Relaxed crystal structures

PdGa2S4 (P2/c), relaxed in r2SCAN:
{"group": "P2/c", "cell": {"a": 12.429, "b": 3.701, "c": 6.384, "beta": 90.19}, "sites": [["Pd", "2e", 0, 0.2183, 0.25], ["Ga", "4g", 0.282, 0.2491, 0.916], ["S", "4g", 0.1032, 0.2737, 0.9172], ["S", "4g", 0.3624, 0.2493, 0.5827]]}

PdRhSe2S2 (Pca21), relaxed in r2SCAN:
{"group": "Pca2_1", "cell": {"a": 5.703, "b": 13.736, "c": 5.796}, "sites": [["Rh", "4a", -0.0023, 0.105, 0.5], ["S", "4a", 0.3946, 0.0637, 0.3963], ["S", "4a", 0.6127, 0.1468, 0.6145], ["Se", "4a", 0.1039, 0.2884, 0.5826], ["Pd", "4a", -0.0062, 0.3385, -0.027], ["Se", "4a", 0.8891, 0.4043, 0.3511]]}

Hg6Ta3Pd2S6 (P321), relaxed in r2SCAN:
{"group": "P321", "cell": {"a": 5.77, "c": 12.013}, "sites": [["Ta", "3e", 0.3341, 0, 0], ["S", "2c", 0, 0, 0.1279], ["S", "2d", "1/3", "2/3", 0.1323], ["S", "2d", "1/3", "2/3", 0.8727], ["Pd", "2d", "1/3", "2/3", 0.3424], ["Hg", "6g", 0.8347, 0.6655, 0.3717]]}

Nb3Pd2Se2S4 (R3m), relaxed in r2SCAN:
{"group": "R3m", "cell": {"a": 3.451, "c": 58.03}, "sites": [["Nb", "3a", 0, 0, 0], ["Nb", "3a", 0, 0, 0.108], ["Nb", "3a", 0, 0, 0.892], ["Pd", "3a", 0, 0, 0.0567], ["Pd", "3a", 0, 0, 0.9433], ["S", "3a", 0, 0, 0.3597], ["S", "3a", 0, 0, 0.307], ["S", "3a", 0, 0, 0.7497], ["S", "3a", 0, 0, 0.5837], ["Se", "3a", 0, 0, 0.804], ["Se", "3a", 0, 0, 0.5293]]}

Nb3Pd2Se2S4 (R3m), no spin, relaxed in r2SCAN:
{"group": "R3m", "cell": {"a": 3.423, "c": 61.383}, "sites": [["Nb", "3a", 0, 0, 0.6667], ["Nb", "3a", 0, 0, 0.1111], ["Nb", "3a", 0, 0, 0.8889], ["Pd", "3a", 0, 0, 0.064], ["Pd", "3a", 0, 0, 0.9361], ["S", "3a", 0, 0, 0.0249], ["S", "3a", 0, 0, 0.9751], ["S", "3a", 0, 0, 0.7536], ["S", "3a", 0, 0, 0.5798], ["Se", "3a", 0, 0, 0.8056], ["Se", "3a", 0, 0, 0.5278]]}

Pd9Ti12Se8S16 (R-3m), relaxed in r2SCAN:
{"group": "R-3m", "cell": {"a": 7.015, "c": 58.364}, "sites": [["Ti", "3a", 0, 0, 0], ["Ti", "9e", 0.5, 0, 0], ["S", "6c", 0, 0, 0.357], ["S", "18h", 0.499, 0.501, 0.3571], ["Pd", "6c", 0, 0, 0.3975], ["Pd", "18h", 0.5244, 0.4756, 0.3971], ["S", "6c", 0, 0, 0.092], ["S", "18h", 0.5024, 0.4976, 0.0874], ["Ti", "6c", 0, 0, 0.4448], ["Ti", "18h", 0.4937, 0.5063, 0.4456], ["Se", "6c", 0, 0, 0.8066], ["Se", "18h", 0.5002, 0.4998, 0.8053], ["Pd", "3b", 0, 0, 0.5]]}

Nb4Pd7Mo8Se8S16 (R3m), relaxed in r2SCAN:
{"group": "R3m", "cell": {"a": 6.652, "c": 62.6}, "sites": [["Nb", "3a", 0, 0, 0], ["Nb", "9b", 0.4958, 0.5042, 0.0013], ["S", "3a", 0, 0, 0.6934], ["S", "9b", 0.4926, 0.5074, 0.6923], ["S", "3a", 0, 0, 0.6451], ["S", "9b", 0.4986, 0.5014, 0.6418], ["Pd", "9b", 0.49, 0.51, 0.0491], ["Pd", "9b", 0.5188, 0.4812, 0.9522], ["S", "3a", 0, 0, 0.0854], ["S", "9b", 0.5026, 0.4974, 0.0862], ["S", "3a", 0, 0, 0.9151], ["S", "9b", 0.5009, 0.4991, 0.9155], ["Mo", "3a", 0, 0, 0.7777], ["Mo", "9b", 0.4977, 0.5023, 0.7763], ["Mo", "3a", 0, 0, 0.5577], ["Mo", "9b", 0.5012, 0.4988, 0.5581], ["Se", "3a", 0, 0, 0.1364], ["Se", "9b", 0.4914, 0.5086, 0.1368], ["Se", "3a", 0, 0, 0.8651], ["Se", "9b", 0.4993, 0.5007, 0.8647], ["Pd", "3a", 0, 0, 0.8263]]}

Nb14Pd7Mo8Se8S32 (R3m), relaxed in r2SCAN:
{"group": "R3m", "cell": {"a": 6.674, "c": 100.424}, "sites": [["Nb", "3a", 0, 0, 0], ["Nb", "9b", 0.4949, 0.5051, 0], ["S", "3a", 0, 0, 0.3491], ["S", "9b", 0.4997, 0.5003, 0.349], ["S", "3a", 0, 0, 0.3176], ["S", "9b", 0.4997, 0.5003, 0.3177], ["Nb", "3a", 0, 0, 0.0315], ["Nb", "3a", 0, 0, 0.9686], ["S", "3a", 0, 0, 0.7146], ["S", "9b", 0.5009, 0.4991, 0.714], ["S", "3a", 0, 0, 0.6187], ["S", "9b", 0.501, 0.499, 0.6193], ["Nb", "3a", 0, 0, 0.0631], ["Nb", "9b", 0.5021, 0.4979, 0.0634], ["Nb", "3a", 0, 0, 0.937], ["Nb", "9b", 0.5021, 0.4979, 0.9366], ["S", "3a", 0, 0, 0.7461], ["S", "9b", 0.4939, 0.5061, 0.7451], ["S", "3a", 0, 0, 0.5871], ["S", "9b", 0.4938, 0.5062, 0.5882], ["Pd", "9b", 0.4891, 0.5109, 0.093], ["Pd", "9b", 0.4874, 0.5126, 0.9069], ["S", "3a", 0, 0, 0.1156], ["S", "9b", 0.5026, 0.4974, 0.1161], ["S", "3a", 0, 0, 0.8838], ["S", "9b", 0.5005, 0.4995, 0.8839], ["Mo", "3a", 0, 0, 0.7982], ["Mo", "9b", 0.4977, 0.5023, 0.7973], ["Mo", "3a", 0, 0, 0.5356], ["Mo", "9b", 0.5004, 0.4996, 0.5356], ["Se", "3a", 0, 0, 0.1473], ["Se", "9b", 0.4914, 0.5086, 0.1476], ["Se", "3a", 0, 0, 0.8525], ["Se", "9b", 0.4995, 0.5005, 0.8524], ["Pd", "3a", 0, 0, 0.8284]]}

Pd7Sc2Nb12Mo8Se8S32 (R3m), relaxed in r2SCAN:
{"group": "R3m", "cell": {"a": 6.684, "c": 101.186}, "sites": [["Nb", "3a", 0, 0, 0], ["Nb", "9b", 0.4946, 0.5054, 0], ["S", "3a", 0, 0, 0.3489], ["S", "9b", 0.4989, 0.5011, 0.3488], ["S", "3a", 0, 0, 0.3177], ["S", "9b", 0.4989, 0.5011, 0.3179], ["Sc", "3a", 0, 0, 0.0319], ["Sc", "3a", 0, 0, 0.9681], ["S", "3a", 0, 0, 0.7157], ["S", "9b", 0.5019, 0.4981, 0.7151], ["S", "3a", 0, 0, 0.6176], ["S", "9b", 0.502, 0.498, 0.6182], ["Nb", "3a", 0, 0, 0.0639], ["Nb", "9b", 0.5019, 0.4981, 0.0643], ["Nb", "3a", 0, 0, 0.9361], ["Nb", "9b", 0.5019, 0.4981, 0.9357], ["S", "3a", 0, 0, 0.7468], ["S", "9b", 0.4941, 0.5059, 0.7459], ["S", "3a", 0, 0, 0.5864], ["S", "9b", 0.4938, 0.5062, 0.5875], ["Pd", "9b", 0.4915, 0.5085, 0.0936], ["Pd", "9b", 0.4888, 0.5112, 0.9063], ["S", "3a", 0, 0, 0.116], ["S", "9b", 0.5025, 0.4975, 0.1165], ["S", "3a", 0, 0, 0.8833], ["S", "9b", 0.5004, 0.4996, 0.8835], ["Mo", "3a", 0, 0, 0.7985], ["Mo", "9b", 0.4977, 0.5023, 0.7976], ["Mo", "3a", 0, 0, 0.5352], ["Mo", "9b", 0.5004, 0.4996, 0.5353], ["Se", "3a", 0, 0, 0.1475], ["Se", "9b", 0.4913, 0.5087, 0.1477], ["Se", "3a", 0, 0, 0.8523], ["Se", "9b", 0.4996, 0.5004, 0.8522], ["Pd", "3a", 0, 0, 0.8284]]}

Pd7Sc2Nb12Mo8Se8S32 (R3m), no spin, relaxed in r2SCAN:
{"group": "R3m", "cell": {"a": 6.68, "c": 100.325}, "sites": [["Nb", "3a", 0, 0, 0], ["Nb", "9b", 0.4946, 0.5054, 0], ["S", "3a", 0, 0, 0.3491], ["S", "9b", 0.4988, 0.5012, 0.3489], ["S", "3a", 0, 0, 0.3176], ["S", "9b", 0.4988, 0.5012, 0.3177], ["Sc", "3a", 0, 0, 0.032], ["Sc", "3a", 0, 0, 0.9679], ["S", "3a", 0, 0, 0.7158], ["S", "9b", 0.5009, 0.4991, 0.7157], ["S", "3a", 0, 0, 0.6172], ["S", "9b", 0.502, 0.498, 0.6178], ["Nb", "3a", 0, 0, 0.0648], ["Nb", "9b", 0.5038, 0.4962, 0.0648], ["Nb", "3a", 0, 0, 0.9355], ["Nb", "9b", 0.502, 0.498, 0.9351], ["S", "3a", 0, 0, 0.7475], ["S", "9b", 0.4994, 0.5006, 0.7465], ["S", "3a", 0, 0, 0.5858], ["S", "9b", 0.494, 0.506, 0.5868], ["Pd", "3a", 0, 0, 0.0948], ["Pd", "9b", 0.4902, 0.5098, 0.095], ["Pd", "9b", 0.4901, 0.5099, 0.9056], ["Se", "3a", 0, 0, 0.1195], ["Se", "9b", 0.4998, 0.5002, 0.1196], ["S", "3a", 0, 0, 0.8824], ["S", "9b", 0.5003, 0.4997, 0.8824], ["Mo", "3a", 0, 0, 0.8029], ["Mo", "9b", 0.4997, 0.5003, 0.8029], ["Mo", "3a", 0, 0, 0.5342], ["Mo", "9b", 0.4992, 0.5008, 0.5342], ["S", "3a", 0, 0, 0.151], ["S", "9b", 0.5, 0.5, 0.151], ["Se", "3a", 0, 0, 0.8509], ["Se", "9b", 0.4999, 0.5001, 0.851]]}
